Relaxed point defects in Ag2NIO3 (P212121)

Each is one defect in a periodic cell, named by the atoms that it adds and removes. Nearby atoms may have rearranged, and its site needn't be the most stable one. Unless it was free, the lattice is the bulk crystal's, which may come from another functional.

One interstitial N atom (Ag32I16N17O48, charge +1), loosely relaxed in r2SCAN:
113
Lattice="7.2179 -7.813 0 -7.2179 -7.813 0 0 0 -17.2778" pbc="T T T"
O -5.864 -6.481 -17.156
O 4.558 -5.679 -16.858
O -2.814 -5.63 -16.919
I -0.524 -10.615 -16.528
I -0.457 -2.902 -16.5
Ag 1.225 -8.154 -16.322
Ag -1.854 -7.925 -16.29
Ag 5.462 -7.99 -16.128
N 3.582 -5.575 -16.045
N -3.65 -5.472 -15.976
O 2.914 -4.498 -16.02
O 2.923 -12.185 -15.894
Ag -6.154 -8.481 -15.774
O 3.299 -6.535 -15.291
O -3.828 -6.38 -15.142
O 2.352 -9.337 -14.364
I -0.214 -6.578 -14.266
O -4.732 -9.506 -14.214
O 4.548 -9.316 -14.244
I -0.226 -14.358 -14.061
O -2.553 -9.271 -14.149
Ag 1.565 -4.206 -13.972
Ag 1.561 -11.899 -13.899
Ag -1.239 -11.529 -13.875
Ag -1.228 -3.788 -13.907
N 3.418 -8.974 -13.803
N -3.697 -9.002 -13.701
O 3.86 -4.358 -13.187
O -3.36 -4.266 -13.114
O 3.373 -8.237 -12.759
O -3.793 -8.203 -12.713
N -3.398 -5.056 -12.109
N 3.818 -5.076 -12.127
Ag 1.272 -7.562 -12.015
Ag -5.927 -7.66 -11.89
Ag 5.669 -8.029 -11.83
Ag -1.516 -7.923 -11.785
I 0.253 -2.624 -11.778
I 0.242 -10.403 -11.74
O -4.523 -5.4 -11.658
O 2.684 -5.393 -11.674
O -2.327 -5.456 -11.588
O 4.879 -5.436 -11.567
O -3.239 -10.39 -10.662
O 3.978 -10.371 -10.661
N -3.614 -9.476 -9.894
N 3.607 -9.448 -9.902
O -3.052 -8.338 -9.9
O 4.179 -8.313 -9.919
Ag -1.215 -11.918 -9.709
Ag 1.738 -11.908 -9.681
Ag -1.219 -4.106 -9.699
Ag 1.746 -4.117 -9.657
I 0.31 -6.659 -9.494
I 0.324 -14.474 -9.417
O -4.578 -9.679 -9.085
O 2.641 -9.636 -9.094
O -1.014 -9.896 -8.25
O -0.985 -2.091 -8.261
I -3.308 -5.072 -7.879
I 3.928 -5.07 -7.838
Ag -1.886 -7.622 -7.685
Ag 2.366 -7.591 -7.665
Ag 5.344 -7.625 -7.661
Ag -4.85 -7.637 -7.633
O 0.599 -11.148 -7.469
N -0.014 -10.037 -7.473
O 0.558 -3.39 -7.414
N -0.044 -2.273 -7.422
O 0.347 -9.091 -6.739
O 0.275 -1.359 -6.628
O -0.962 -6.331 -5.694
O 1.236 -6.293 -5.717
O -0.94 -14.162 -5.574
O 1.257 -14.165 -5.615
I 3.827 -9.17 -5.637
I -3.451 -9.091 -5.574
Ag 2.066 -11.599 -5.54
Ag 2.063 -3.773 -5.534
Ag -2.337 -11.843 -5.376
Ag -2.368 -4.164 -5.349
N 0.149 -6.642 -5.193
N 0.171 -14.492 -5.086
O -0.195 -11.151 -4.707
O -0.223 -3.611 -4.577
O 0.164 -7.346 -4.122
O 0.168 -15.192 -3.999
N -0.129 -10.405 -3.662
N -0.17 -2.835 -3.565
Ag 2.324 -7.965 -3.504
Ag 5.11 -7.713 -3.439
Ag -4.897 -8.141 -3.316
Ag -2.103 -7.616 -3.294
O 1.008 -10.125 -3.201
I 3.465 -5.195 -3.171
O -1.184 -10.021 -3.109
I -3.869 -5.263 -3.142
O 0.964 -2.528 -3.105
O -1.229 -2.405 -3.041
O -0.354 -12.682 -2.461
O -0.362 -5.268 -1.975
N 0.616 -12.682 -1.816
O -0.712 -7.317 -1.258
N -0.045 -6.24 -1.249
Ag -2.499 -3.683 -1.197
O -0.416 -14.936 -1.01
Ag -2.642 -11.469 -1.033
Ag 1.705 -3.785 -1.025
I 3.476 -8.766 -0.944
N 0.528 -14.2 -0.774
I -4.019 -9.011 -0.754
Ag 1.931 -11.04 -0.546
O 0.968 -6.144 -0.482

One interstitial N atom (Ag32I16N17O48, charge +3), relaxed in r2SCAN:
113
Lattice="7.2179 -7.813 0 -7.2179 -7.813 0 0 0 -17.2778" pbc="T T T"
O -2.717 -5.796 -16.812
O 4.485 -5.686 -16.783
I -0.404 -10.458 -16.594
Ag -1.999 -8.023 -16.453
I -0.306 -2.812 -16.465
Ag 1.494 -8.087 -16.415
Ag 5.44 -7.936 -16.296
Ag -6.048 -8.007 -16.198
O 2.891 -4.37 -16.066
O 2.99 -12.227 -16.034
N -3.682 -5.552 -15.997
N 3.464 -5.497 -16.044
N -0.255 -7.243 -15.582
O 3.034 -6.429 -15.319
O -4.053 -6.439 -15.203
O 4.445 -9.196 -14.373
O -4.771 -9.179 -14.28
O 2.249 -9.137 -14.314
I -0.282 -14.316 -14.182
O -2.576 -9.08 -14.224
Ag -1.235 -11.434 -14.053
Ag 1.538 -3.752 -14.072
Ag 1.555 -11.909 -14.043
Ag -1.292 -3.356 -13.894
N 3.372 -8.843 -13.82
I -0.376 -6.382 -13.84
N -3.705 -8.808 -13.731
O 3.83 -4.174 -13.301
O -3.346 -4.223 -13.242
O 3.422 -8.166 -12.738
O -3.751 -8.128 -12.648
N 3.738 -4.939 -12.274
N -3.39 -4.962 -12.192
Ag -5.926 -7.506 -11.979
O 2.584 -5.262 -11.88
I 0.227 -10.445 -11.786
Ag 5.68 -7.838 -11.778
Ag 1.342 -7.682 -11.842
O -4.517 -5.283 -11.738
O 4.773 -5.331 -11.69
I 0.24 -2.514 -11.696
Ag -1.539 -8.063 -11.589
O -2.321 -5.336 -11.648
O -3.285 -10.4 -10.578
O 3.966 -10.383 -10.639
N 3.599 -9.448 -9.893
O 4.177 -8.319 -9.905
N -3.665 -9.484 -9.812
O -3.084 -8.353 -9.803
Ag -1.257 -11.864 -9.682
Ag 1.782 -4.119 -9.658
Ag -1.238 -4.042 -9.657
Ag 1.798 -11.874 -9.624
I 0.306 -14.379 -9.467
I 0.288 -6.611 -9.465
O 2.618 -9.624 -9.095
O -4.641 -9.673 -9.022
O -0.95 -9.875 -8.225
O -0.949 -2.043 -8.222
I 3.938 -5.151 -7.845
I -3.277 -5.123 -7.828
Ag -1.851 -7.652 -7.574
Ag 5.414 -7.649 -7.63
Ag 2.384 -7.664 -7.545
Ag -4.88 -7.628 -7.534
O 0.616 -11.167 -7.399
N 0.027 -10.048 -7.419
O 0.559 -3.399 -7.396
N 0.013 -2.258 -7.405
O 0.381 -9.108 -6.67
O 0.388 -1.343 -6.639
O 1.229 -14.138 -5.656
O 1.255 -6.309 -5.702
I -3.378 -9.174 -5.558
I 3.88 -9.187 -5.56
O -0.938 -6.384 -5.56
O -0.965 -14.227 -5.537
Ag 2.063 -3.793 -5.464
Ag 2.069 -11.606 -5.434
Ag -2.335 -11.963 -5.338
Ag -2.33 -4.161 -5.296
N 0.176 -14.523 -5.092
N 0.207 -6.69 -5.128
O -0.205 -11.346 -4.567
O -0.197 -3.547 -4.552
O 0.278 -7.42 -4.077
O 0.244 -15.247 -4.036
N -0.17 -10.612 -3.52
N -0.131 -2.809 -3.51
Ag 2.403 -8.095 -3.39
Ag -4.824 -8.033 -3.375
Ag -2.028 -7.721 -3.365
Ag 5.196 -7.715 -3.259
O 0.955 -10.287 -3.053
I 3.409 -5.27 -3.139
I -3.838 -5.243 -3.096
O 1.012 -2.491 -3.075
O -1.241 -10.238 -2.978
O -1.182 -2.43 -2.939
O -0.362 -13.035 -1.952
O -0.341 -5.218 -1.928
O -0.638 -7.317 -1.349
N 0.026 -6.247 -1.313
N -0.016 -13.972 -1.197
O 6.592 -7.268 -1.197
Ag -2.38 -11.609 -1.131
Ag -2.325 -3.852 -1.086
Ag 1.839 -3.837 -1.1
Ag 1.807 -11.579 -1.035
I 3.395 -9.106 -0.866
I -4.001 -9.039 -0.777
O 1.112 -6.202 -0.636
O 0.971 -13.807 -0.401

One interstitial N atom (Ag32I16N17O48, charge -1), loosely relaxed in r2SCAN:
113
Lattice="7.2179 -7.813 0 -7.2179 -7.813 0 0 0 -17.2778" pbc="T T T"
O -2.552 -5.894 -16.759
O 4.402 -5.674 -16.75
Ag 5.384 -7.97 -16.452
I -0.557 -2.998 -16.435
I -0.357 -10.54 -16.275
Ag -1.766 -8.075 -16.09
Ag 1.151 -7.97 -16.136
N -3.448 -5.587 -15.899
N 3.459 -5.48 -15.922
O -3.904 -4.403 -15.912
O 2.89 -4.343 -15.896
O 3.099 -6.4 -15.154
O -3.83 -6.425 -15.063
I -0.255 -14.413 -14.32
Ag 1.541 -11.979 -14.306
O 2.33 -9.273 -14.288
O 4.524 -9.229 -14.261
O -4.849 -9.32 -14.223
I -0.254 -6.437 -14.054
O -2.66 -9.286 -14.049
Ag 1.477 -3.966 -13.954
Ag -1.231 -11.702 -13.811
N 3.411 -8.91 -13.77
Ag -1.327 -3.618 -13.751
N -3.809 -8.944 -13.653
O 3.787 -4.27 -13.108
O -3.497 -4.18 -13.079
O 3.396 -8.185 -12.709
O -3.877 -8.176 -12.623
Ag -6.015 -7.46 -12.065
N -3.508 -4.977 -12.081
N 3.74 -5.029 -12.083
Ag 5.667 -7.862 -11.936
Ag 1.254 -7.624 -11.947
Ag -1.564 -7.982 -11.85
I 0.245 -10.416 -11.733
I 0.247 -2.52 -11.682
O -2.423 -5.364 -11.577
O 2.615 -5.356 -11.621
O -4.616 -5.35 -11.614
O 4.809 -5.426 -11.55
O -3.251 -10.386 -10.618
O 3.98 -10.343 -10.637
N -3.606 -9.458 -9.858
N 3.638 -9.406 -9.883
O -2.998 -8.344 -9.854
O 4.232 -8.286 -9.914
Ag -1.199 -11.91 -9.714
Ag 1.735 -11.856 -9.655
Ag -1.212 -4.112 -9.725
Ag 1.736 -4.098 -9.605
I 0.312 -14.478 -9.45
I 0.302 -6.672 -9.417
O -4.589 -9.623 -9.064
O 2.676 -9.572 -9.063
O -0.942 -9.922 -8.209
O -0.975 -2.102 -8.22
I -3.291 -5.025 -7.887
I 3.948 -5.038 -7.849
Ag 5.373 -7.61 -7.657
Ag -4.82 -7.595 -7.606
Ag -1.865 -7.637 -7.639
Ag 2.412 -7.574 -7.601
O 0.672 -11.182 -7.432
N 0.04 -10.081 -7.414
O 0.573 -3.392 -7.366
N -0.013 -2.265 -7.405
O 0.345 -1.325 -6.66
O 0.373 -9.16 -6.636
O 1.262 -14.12 -5.737
O -0.943 -6.341 -5.682
O 1.25 -6.314 -5.734
O -0.926 -14.215 -5.593
I -3.373 -9.13 -5.592
I 3.858 -9.112 -5.575
Ag 2.131 -11.647 -5.484
Ag -2.255 -4.091 -5.391
Ag 2.059 -3.681 -5.417
Ag -2.399 -11.995 -5.275
N 0.172 -6.689 -5.212
N 0.221 -14.502 -5.149
O -0.22 -11.456 -4.695
O -0.168 -3.41 -4.512
O 0.194 -7.446 -4.18
O 0.301 -15.204 -4.085
N -0.107 -10.65 -3.705
Ag 5.109 -7.669 -3.437
N -0.196 -2.706 -3.44
O 1.06 -10.337 -3.334
Ag -4.778 -8.008 -3.344
Ag 2.311 -8.023 -3.338
I -3.67 -5.25 -3.25
I 3.213 -5.189 -3.174
O -1.124 -10.208 -3.133
Ag -1.969 -7.643 -3.125
O -1.29 -2.397 -2.922
O 0.903 -2.341 -2.934
O -0.229 -5.263 -1.99
O -0.375 -12.779 -1.792
O 5.957 -7.019 -1.425
N -0.248 -13.986 -1.34
O -0.425 -7.315 -1.231
N 0.118 -6.169 -1.204
Ag -2.375 -11.685 -1.096
Ag 1.674 -11.417 -1.04
Ag -2.645 -3.85 -1.007
I -3.622 -9.093 -0.925
Ag 1.863 -3.643 -0.892
I 3.109 -9.012 -0.805
N 0.806 -14.428 -0.732
O 1.789 -13.605 -0.517
O 1.041 -5.953 -0.349
Ag 0.744 -0.93 -0.251

One interstitial N atom (Ag32I16N17O48, charge -3), loosely relaxed in r2SCAN:
113
Lattice="7.2179 -7.813 0 -7.2179 -7.813 0 0 0 -17.2778" pbc="T T T"
O 4.22 -5.592 -17.158
O -2.377 -5.787 -17.031
I -0.364 -10.625 -16.558
Ag 6.033 -8.112 -16.629
I -0.34 -2.909 -16.416
Ag -1.672 -8.104 -16.21
Ag 1.221 -8.028 -16.205
N 3.415 -5.359 -16.213
N -3.18 -5.519 -16.079
O -3.8 -4.411 -16.081
O 2.971 -4.171 -16.051
Ag -5.605 -7.723 -15.837
O 3.052 -6.272 -15.432
O -3.382 -6.377 -15.18
Ag 1.608 -12.342 -14.358
I 5.877 -6.607 -14.368
O 4.37 -9.62 -14.308
O 2.181 -9.519 -14.31
N 0.826 -14.365 -14.205
O -4.586 -9.502 -14.228
I -0.101 -6.526 -14.105
O -2.405 -9.283 -14.034
Ag 1.57 -4.047 -14.034
Ag -1.114 -11.577 -13.946
N 3.299 -9.239 -13.793
Ag -1.261 -3.751 -13.79
N -3.589 -9.08 -13.602
O -3.426 -4.248 -12.962
O 3.816 -4.2 -12.978
O 3.335 -8.526 -12.72
O -3.733 -8.371 -12.549
Ag -5.977 -7.259 -12.213
N -3.335 -5.042 -11.969
N 3.739 -5.015 -12.005
Ag 5.682 -7.974 -11.883
Ag 1.305 -7.69 -11.927
Ag -1.486 -7.962 -11.775
I 0.205 -10.465 -11.672
I 0.28 -2.507 -11.708
O -2.183 -5.444 -11.598
O 2.589 -5.415 -11.628
O -4.369 -5.438 -11.373
O 4.779 -5.42 -11.422
O -3.284 -10.443 -10.476
O 4.038 -10.403 -10.524
O 4.235 -8.31 -9.892
N 3.662 -9.441 -9.822
N -3.6 -9.483 -9.737
O -2.942 -8.401 -9.749
Ag -1.136 -4.115 -9.744
Ag 1.729 -4.084 -9.673
Ag -1.187 -11.961 -9.645
Ag 1.742 -11.888 -9.619
I 0.337 -14.536 -9.481
I 0.32 -6.702 -9.372
O -4.597 -9.595 -8.951
O 2.686 -9.587 -9.016
O -1.017 -2.125 -8.186
O -0.989 -9.963 -8.106
I -3.256 -5.041 -7.853
I 3.899 -5.036 -7.817
Ag -1.866 -7.635 -7.562
Ag 5.415 -7.591 -7.62
Ag 2.428 -7.57 -7.549
Ag -4.847 -7.544 -7.529
O 0.702 -11.146 -7.366
N 0.046 -10.058 -7.37
O 0.581 -3.397 -7.394
N -0.022 -2.279 -7.403
O 0.407 -9.08 -6.674
O 0.347 -1.334 -6.667
O 1.231 -14.058 -5.718
O 1.19 -6.286 -5.683
O -0.98 -14.151 -5.613
I -3.419 -9.131 -5.515
I 3.81 -9.113 -5.523
O -1.007 -6.372 -5.548
Ag 2.042 -3.772 -5.43
Ag -2.333 -11.992 -5.254
Ag 2.022 -11.625 -5.33
Ag -2.373 -4.112 -5.328
N 0.17 -14.499 -5.183
N 0.141 -6.713 -5.133
O -0.253 -11.148 -4.627
O -0.255 -3.458 -4.605
O 0.228 -15.29 -4.167
O 0.214 -7.502 -4.128
N -0.201 -2.718 -3.552
N -0.188 -10.458 -3.538
Ag 5.108 -7.587 -3.385
Ag -4.875 -8.008 -3.335
Ag 2.325 -8.044 -3.244
Ag -2.071 -7.638 -3.125
I -3.828 -5.196 -3.132
I 3.249 -5.157 -3.13
O 0.939 -2.415 -3.09
O 0.955 -10.213 -3.048
O -1.253 -10.098 -2.96
O -1.265 -2.355 -2.981
O -0.402 -12.935 -2.298
O -0.337 -5.312 -2.074
N -0.099 -13.829 -1.479
O 6.463 -7.121 -1.461
O -0.473 -7.369 -1.311
N 0.052 -6.211 -1.29
Ag -2.491 -11.322 -1.14
Ag -2.356 -3.656 -1.117
Ag 1.917 -11.458 -1
Ag 1.783 -3.577 -1.043
I 3.351 -8.891 -0.728
I -4.109 -8.782 -0.69
O 0.826 -13.663 -0.636
O 0.975 -5.977 -0.45

One interstitial N atom (Ag32I16N17O48, charge +2, atomic moments summing to 0.7 μB), loosely relaxed in r2SCAN:
113
Lattice="7.2179 -7.813 0 -7.2179 -7.813 0 0 0 -17.2778" pbc="T T T"
O -2.697 -5.767 -16.796
O 4.462 -5.704 -16.785
I -0.386 -10.551 -16.607
Ag -2.008 -8.054 -16.473
I -0.302 -2.8 -16.469
Ag 1.521 -8.116 -16.426
Ag 5.46 -7.932 -16.312
Ag -6.044 -8.007 -16.195
O 2.9 -4.355 -16.063
O 2.992 -12.215 -16.024
N -3.669 -5.536 -15.992
N 3.456 -5.493 -16.034
N -0.248 -7.372 -15.505
O 3.021 -6.405 -15.29
O -4.046 -6.431 -15.207
O 4.416 -9.18 -14.403
O -4.78 -9.171 -14.275
O 2.223 -9.103 -14.292
I -0.29 -14.326 -14.175
O -2.583 -9.109 -14.24
Ag 1.545 -11.918 -14.055
Ag -1.244 -11.459 -14.057
Ag 1.528 -3.756 -14.083
Ag -1.298 -3.275 -13.873
N 3.359 -8.823 -13.822
I -0.396 -6.343 -13.839
N -3.702 -8.814 -13.738
O 3.823 -4.168 -13.286
O -3.345 -4.205 -13.238
O 3.435 -8.157 -12.736
O -3.727 -8.129 -12.659
N 3.732 -4.939 -12.263
N -3.384 -4.941 -12.186
Ag -5.909 -7.508 -11.991
O 2.58 -5.267 -11.868
I 0.234 -10.455 -11.802
Ag 5.699 -7.86 -11.763
Ag 1.342 -7.68 -11.847
O -4.509 -5.275 -11.734
O 4.768 -5.333 -11.682
I 0.261 -2.526 -11.685
O -2.314 -5.302 -11.637
Ag -1.52 -8.155 -11.542
O -3.315 -10.386 -10.575
O 3.966 -10.367 -10.64
N 3.594 -9.439 -9.889
O 4.165 -8.306 -9.902
N -3.695 -9.479 -9.798
O -3.121 -8.344 -9.787
Ag -1.236 -11.899 -9.693
Ag -1.241 -4.05 -9.65
Ag 1.763 -4.147 -9.657
Ag 1.792 -11.894 -9.619
I 0.323 -14.421 -9.476
I 0.286 -6.643 -9.462
O 2.618 -9.624 -9.087
O -4.663 -9.68 -9.002
O -0.948 -9.882 -8.244
O -0.951 -2.047 -8.227
I -3.276 -5.108 -7.816
I 3.926 -5.1 -7.849
Ag -1.857 -7.652 -7.59
Ag 2.4 -7.647 -7.563
Ag 5.389 -7.627 -7.637
Ag -4.876 -7.624 -7.536
O 0.592 -11.191 -7.4
N 0.012 -10.065 -7.422
O 0.55 -3.409 -7.399
N 0.005 -2.266 -7.407
O 0.361 -9.136 -6.659
O 0.382 -1.355 -6.637
O 1.216 -14.137 -5.666
O 1.256 -6.324 -5.706
O -0.978 -14.213 -5.552
I -3.361 -9.172 -5.561
I 3.877 -9.183 -5.561
O -0.937 -6.384 -5.583
Ag 2.081 -11.58 -5.454
Ag 2.083 -3.795 -5.492
Ag -2.311 -11.965 -5.325
Ag -2.326 -4.158 -5.288
N 0.16 -14.522 -5.108
N 0.201 -6.692 -5.137
O -0.174 -3.572 -4.557
O -0.179 -11.344 -4.549
O 0.223 -15.26 -4.061
O 0.26 -7.41 -4.077
N -0.158 -10.596 -3.51
N -0.119 -2.823 -3.521
Ag 2.392 -8.073 -3.409
Ag -4.833 -8.033 -3.406
Ag -2.038 -7.705 -3.337
Ag 5.189 -7.711 -3.233
I 3.418 -5.265 -3.134
I -3.841 -5.244 -3.108
O 1.017 -2.493 -3.081
O 0.96 -10.258 -3.035
O -1.236 -10.223 -2.984
O -1.178 -2.447 -2.961
O -0.31 -13.047 -1.993
O -0.326 -5.216 -1.924
O -0.637 -7.307 -1.324
N 0.03 -6.238 -1.29
N 0.017 -13.974 -1.219
O 6.608 -7.264 -1.209
Ag -2.409 -11.585 -1.119
Ag -2.339 -3.846 -1.078
Ag 1.847 -3.815 -1.091
Ag 1.829 -11.555 -1.022
I 3.428 -9.079 -0.896
I -4.023 -9.018 -0.826
O 1.102 -6.187 -0.594
O 0.995 -13.813 -0.414

One interstitial O atom (Ag32I16N16O49, charge +2), relaxed in r2SCAN:
113
Lattice="7.2179 -7.813 0 -7.2179 -7.813 0 0 0 -17.2778" pbc="T T T"
O -2.695 -5.808 -16.802
O 4.479 -5.695 -16.78
I -0.375 -10.507 -16.61
Ag 1.508 -8.157 -16.462
Ag -2.033 -8.107 -16.503
I -0.322 -2.772 -16.485
Ag 5.443 -7.932 -16.286
Ag -6.052 -7.996 -16.193
O 2.895 -4.369 -16.054
O 3.012 -12.235 -16.028
N -3.664 -5.565 -15.998
N 3.461 -5.503 -16.035
O -0.271 -7.438 -15.397
O 3.03 -6.429 -15.308
O -4.054 -6.454 -15.215
O -4.846 -9.233 -14.307
O -2.649 -9.169 -14.255
O 2.267 -9.162 -14.306
O 4.464 -9.151 -14.322
I -0.28 -14.291 -14.174
Ag 1.559 -11.887 -14.056
Ag 1.503 -3.875 -14.065
Ag -1.238 -11.422 -14.045
Ag -1.286 -3.297 -13.894
N -3.772 -8.872 -13.764
N 3.365 -8.826 -13.794
I -0.469 -6.323 -13.833
O 3.832 -4.199 -13.291
O -3.361 -4.197 -13.233
O -3.805 -8.177 -12.691
O 3.379 -8.133 -12.721
N -3.365 -4.93 -12.18
N 3.755 -4.943 -12.249
Ag -5.95 -7.507 -12.001
Ag 1.261 -7.589 -11.91
I 0.259 -10.438 -11.792
Ag 5.662 -7.852 -11.798
O 2.609 -5.259 -11.828
Ag -1.553 -8.146 -11.71
O -4.468 -5.287 -11.697
O -2.274 -5.273 -11.656
O 4.8 -5.326 -11.675
I 0.257 -2.527 -11.673
O 3.983 -10.351 -10.652
O -3.287 -10.384 -10.603
N 3.608 -9.434 -9.89
O 4.173 -8.298 -9.891
N -3.646 -9.461 -9.834
O -3.058 -8.335 -9.843
Ag -1.227 -11.878 -9.719
Ag -1.226 -4.05 -9.66
Ag 1.801 -11.872 -9.627
Ag 1.799 -4.106 -9.646
I 0.338 -14.399 -9.47
I 0.342 -6.622 -9.411
O 2.637 -9.634 -9.084
O -4.609 -9.645 -9.025
O -0.937 -9.877 -8.233
O -0.959 -2.05 -8.214
I -3.277 -5.13 -7.829
I 3.965 -5.088 -7.837
Ag -1.825 -7.651 -7.623
Ag 2.405 -7.648 -7.551
Ag 5.4 -7.624 -7.646
Ag -4.872 -7.631 -7.542
O 0.605 -11.188 -7.395
N 0.019 -10.065 -7.406
O 0.577 -3.381 -7.403
N 0.014 -2.248 -7.41
O 0.388 -1.322 -6.654
O 0.359 -9.142 -6.632
O 1.203 -14.138 -5.658
O 1.252 -6.305 -5.694
I -3.353 -9.154 -5.581
I 3.875 -9.173 -5.58
O -0.941 -6.384 -5.564
O -0.989 -14.231 -5.516
Ag 2.087 -3.778 -5.472
Ag 2.072 -11.578 -5.44
Ag -2.319 -11.968 -5.305
Ag -2.337 -4.166 -5.299
N 0.158 -14.532 -5.088
N 0.202 -6.687 -5.126
O -0.193 -3.556 -4.584
O -0.189 -11.346 -4.541
O 0.27 -7.417 -4.073
O 0.237 -15.273 -4.044
N -0.168 -10.595 -3.504
N -0.135 -2.82 -3.539
Ag 2.399 -8.066 -3.408
Ag -4.817 -8.025 -3.422
Ag -2.032 -7.694 -3.318
Ag 5.197 -7.709 -3.21
I 3.416 -5.254 -3.133
I -3.839 -5.236 -3.115
O 1.002 -2.501 -3.095
O 0.949 -10.257 -3.029
O -1.247 -10.222 -2.981
O -1.191 -2.445 -2.975
O -0.321 -13.04 -1.99
O -0.336 -5.237 -1.931
O -0.629 -7.323 -1.308
N 0.022 -6.243 -1.271
N 0.016 -13.964 -1.219
O 6.615 -7.257 -1.2
Ag -2.414 -11.578 -1.09
Ag -2.342 -3.862 -1.063
Ag 1.804 -3.829 -1.07
Ag 1.823 -11.552 -1.003
I 3.432 -9.074 -0.919
I -4.048 -9.027 -0.825
O 1.074 -6.167 -0.552
O 1.002 -13.797 -0.422

One interstitial O atom (Ag32I16N16O49, charge +1, atomic moments summing to 0.9 μB), loosely relaxed in r2SCAN:
113
Lattice="7.2179 -7.813 0 -7.2179 -7.813 0 0 0 -17.2778" pbc="T T T"
O -2.688 -5.788 -16.788
O 4.463 -5.721 -16.779
I -0.384 -10.564 -16.596
Ag -2.034 -8.126 -16.514
Ag 1.519 -8.147 -16.472
I -0.328 -2.782 -16.465
Ag 5.439 -7.945 -16.287
Ag -6.053 -8.006 -16.195
O 2.904 -4.368 -16.052
O 3.006 -12.225 -16.025
N -3.662 -5.553 -15.993
N 3.455 -5.51 -16.027
O -0.272 -7.435 -15.399
O 3.019 -6.421 -15.285
O -4.055 -6.444 -15.212
O -4.85 -9.227 -14.299
O 2.257 -9.158 -14.29
O 4.454 -9.152 -14.317
I -0.287 -14.291 -14.165
O -2.654 -9.169 -14.25
Ag 1.533 -11.875 -14.088
Ag 1.487 -3.889 -14.078
Ag -1.253 -11.431 -14.033
Ag -1.31 -3.312 -13.885
N -3.774 -8.865 -13.759
N 3.357 -8.821 -13.788
I -0.466 -6.321 -13.845
O 3.818 -4.199 -13.278
O -3.391 -4.197 -13.214
O -3.806 -8.163 -12.689
O 3.377 -8.12 -12.72
N -3.386 -4.936 -12.166
N 3.74 -4.946 -12.239
Ag -5.952 -7.508 -11.998
Ag 1.252 -7.591 -11.906
I 0.249 -10.443 -11.802
Ag 5.664 -7.873 -11.79
O 2.592 -5.262 -11.821
Ag -1.543 -8.145 -11.708
O -4.484 -5.301 -11.677
O -2.288 -5.274 -11.652
O 4.783 -5.333 -11.663
I 0.246 -2.525 -11.679
O 3.966 -10.337 -10.659
O -3.296 -10.373 -10.611
N 3.601 -9.424 -9.887
O 4.174 -8.29 -9.887
N -3.646 -9.451 -9.836
O -3.052 -8.326 -9.848
Ag -1.211 -11.894 -9.725
Ag 1.77 -11.885 -9.623
Ag -1.2 -4.084 -9.649
Ag 1.778 -4.124 -9.646
I 0.339 -14.437 -9.464
I 0.345 -6.649 -9.397
O 2.637 -9.622 -9.076
O -4.602 -9.633 -9.022
O -0.936 -9.893 -8.249
O -0.954 -2.06 -8.22
I 3.964 -5.06 -7.856
I -3.273 -5.071 -7.838
Ag -4.826 -7.602 -7.553
Ag -1.848 -7.642 -7.612
Ag 2.427 -7.622 -7.557
Ag 5.385 -7.613 -7.639
O 0.599 -11.203 -7.398
N 0.011 -10.079 -7.415
O 0.579 -3.393 -7.404
N 0.013 -2.258 -7.412
O 0.346 -9.159 -6.636
O 0.385 -1.339 -6.648
O 1.219 -14.139 -5.669
O 1.26 -6.309 -5.691
I -3.351 -9.157 -5.559
I 3.874 -9.16 -5.559
O -0.934 -6.376 -5.588
O -0.974 -14.211 -5.549
Ag 2.081 -11.57 -5.459
Ag 2.102 -3.782 -5.488
Ag -2.31 -11.958 -5.309
Ag -2.329 -4.149 -5.304
N 0.164 -14.524 -5.111
N 0.2 -6.684 -5.135
O -0.174 -3.576 -4.581
O -0.174 -11.353 -4.536
O 0.228 -15.266 -4.067
O 0.254 -7.41 -4.08
N -0.151 -10.597 -3.504
N -0.121 -2.831 -3.542
Ag 2.392 -8.054 -3.404
Ag -4.832 -8.028 -3.418
Ag -2.034 -7.694 -3.303
Ag 5.188 -7.699 -3.22
I 3.424 -5.259 -3.129
I -3.829 -5.236 -3.127
O 1.015 -2.506 -3.1
O -1.229 -10.225 -2.977
O 0.967 -10.25 -3.036
O -1.179 -2.455 -2.984
O -0.29 -13.048 -2
O -0.34 -5.225 -1.926
O -0.615 -7.316 -1.306
N 0.029 -6.231 -1.269
N 0.033 -13.971 -1.22
O 6.62 -7.259 -1.203
Ag -2.409 -11.584 -1.082
Ag -2.346 -3.859 -1.061
Ag 1.824 -3.809 -1.071
Ag 1.855 -11.548 -1.032
I 3.45 -9.076 -0.915
I -4.046 -9.007 -0.824
O 1.083 -6.151 -0.557
O 1.011 -13.808 -0.416
